Relaxed point defects in LiAuO2 (P42/mmc)

Each is one defect in a periodic cell, named by the atoms that it adds and removes. Nearby atoms may have rearranged, and its site needn't be the most stable one. Unless it was free, the lattice is the bulk crystal's, which may come from another functional.

Li in place of one Au atom (Au39Li41O80, charge -2), relaxed in r2SCAN:
160
Lattice="9.323 3.1077 9.6742 3.1077 -9.323 9.6742 9.323 3.1077 -9.6742" pbc="T T T"
O 10.874 3.107 -6.13
Au 4.658 1.552 -4.83
Au 7.763 1.555 -4.831
Au 10.873 1.558 -4.839
O 7.76 -0.006 -3.537
O 10.873 0 -3.544
O 10.872 3.11 -3.541
O 13.982 3.109 -3.541
Li 6.2 0.016 -2.399
Li 9.318 0.004 -2.413
Li 12.428 -0.009 -2.418
Li 9.315 3.104 -2.416
Li 12.427 3.107 -2.419
O 6.214 -1.555 -1.294
O 12.435 -1.551 -1.295
O 9.323 -1.548 -1.295
O 6.228 1.555 -1.302
O 9.328 1.557 -1.299
O 12.433 1.552 -1.297
O 15.537 4.66 -1.297
Au 10.936 -4.659 -0.001
Au 7.769 -1.553 -0.001
Au 10.882 -1.565 -0.001
Au 13.983 -1.582 -0.001
Au 4.655 -1.542 0
Au 10.871 1.549 -0.001
Au 13.985 1.547 -0.001
Au 7.749 1.552 -0.001
Au 17.096 4.677 0
O 9.31 -4.662 1.301
O 12.411 -4.662 1.295
O 3.103 -1.556 1.295
O 6.214 -1.559 1.293
O 9.324 -1.552 1.293
O 12.435 -1.554 1.294
O 15.536 -1.554 1.294
O 12.434 1.549 1.296
O 15.539 1.549 1.297
O 6.229 1.551 1.301
O 9.329 1.553 1.297
O 15.537 4.657 1.296
O 18.647 4.661 1.294
Li 9.337 -6.198 2.401
Li 12.431 -6.152 2.362
Li 12.431 -3.169 2.359
Li 15.536 -3.171 2.362
Li 3.11 -3.098 2.417
Li 6.22 -3.111 2.412
Li 9.337 -3.122 2.398
Li 6.199 0.012 2.398
Li 9.316 0 2.411
Li 12.427 -0.011 2.417
Li 15.539 -0.013 2.418
Li 3.104 0.058 2.361
Li 9.314 3.101 2.414
Li 12.426 3.103 2.418
Li 15.538 3.108 2.418
Li 18.644 3.119 2.417
O 7.777 -6.222 3.541
O 10.883 -6.222 3.547
O 1.553 -3.1 3.537
O 4.665 -3.107 3.543
O 7.778 -3.101 3.536
O 10.885 -3.097 3.544
O 13.985 -3.105 3.543
O 4.651 -0.011 3.546
O 7.758 -0.007 3.536
O 10.871 0 3.543
O 13.984 -0.007 3.537
O 17.093 -0.002 3.545
O 10.871 3.109 3.539
O 13.981 3.109 3.54
O 17.089 3.11 3.544
Au 1.553 -4.658 4.833
Au 4.664 -4.665 4.838
Au 7.775 -4.662 4.83
Au 10.88 -4.659 4.828
Au 13.984 -4.66 4.831
Au 4.662 -1.556 4.841
Au 7.768 -1.554 4.833
Au 10.875 -1.552 4.839
Au 13.988 -1.558 4.835
Au 17.099 -1.555 4.844
Au 4.657 1.552 4.829
Au 7.762 1.555 4.828
Au 10.873 1.559 4.838
Au 13.985 1.553 4.833
Au 17.092 1.555 4.84
O 4.664 -6.213 6.129
O 7.762 -6.208 6.126
O 10.868 -6.207 6.132
O 4.662 -3.115 6.136
O 7.771 -3.109 6.129
O 10.879 -3.109 6.133
O 13.99 -3.108 6.134
O 17.102 -3.114 6.133
O 7.767 0.002 6.128
O 10.877 0.007 6.135
O 13.989 0.001 6.13
O 17.102 0.008 6.137
O 20.21 0.012 6.127
O 10.875 3.105 6.13
O 13.976 3.097 6.129
Li 3.11 -6.273 7.312
Li 6.216 -6.278 7.312
Li 9.309 -6.232 7.272
Li 6.217 -3.118 7.255
Li 9.323 -3.107 7.255
Li 12.434 -3.102 7.255
Li 15.547 -3.1 7.259
Li 18.662 -3.087 7.272
Li 6.216 0.004 7.254
Li 9.321 0.014 7.255
Li 12.434 0.012 7.256
Li 15.544 0 7.262
Li 18.662 -0.011 7.275
Li 12.429 3.169 7.314
O 3.083 -7.767 8.372
O 6.235 -7.768 8.377
O 6.213 -4.66 8.379
O 9.323 -4.656 8.378
O 12.43 -4.658 8.378
O 15.537 -4.661 8.378
O 6.216 -1.556 8.376
O 15.532 -1.552 8.376
O 18.632 -1.55 8.372
O 9.322 -1.548 8.376
O 12.427 -1.548 8.377
O 9.324 1.556 8.379
O 12.425 1.554 8.379
Li 4.662 -7.769 9.675
Au 7.71 -7.771 9.675
Au 7.764 -4.676 9.674
Au 10.872 -4.664 9.674
Au 13.984 -4.661 9.673
Au 17.097 -4.658 9.673
Au 7.768 -1.554 9.674
Au 17.111 -1.551 9.674
Au 10.876 -1.546 9.674
Au 13.99 -1.548 9.674
Au 10.878 1.582 9.674
O 6.239 -7.771 10.975
O 9.323 -4.659 10.97
O 12.431 -4.661 10.969
O 15.538 -4.665 10.968
O 9.322 -1.551 10.972
O 12.427 -1.551 10.97
O 15.532 -1.556 10.972
Li 9.307 -6.235 12.075
Li 9.322 -3.11 12.093
Li 12.434 -3.106 12.092
Li 15.545 -3.104 12.089
O 7.761 -6.208 13.222
O 10.866 -6.208 13.214
O 10.878 -3.109 13.214
O 13.989 -3.109 13.214
Au 10.88 -4.659 14.518
Au 13.984 -4.662 14.517
O 10.884 -6.222 15.8
Li 12.432 -6.152 16.986
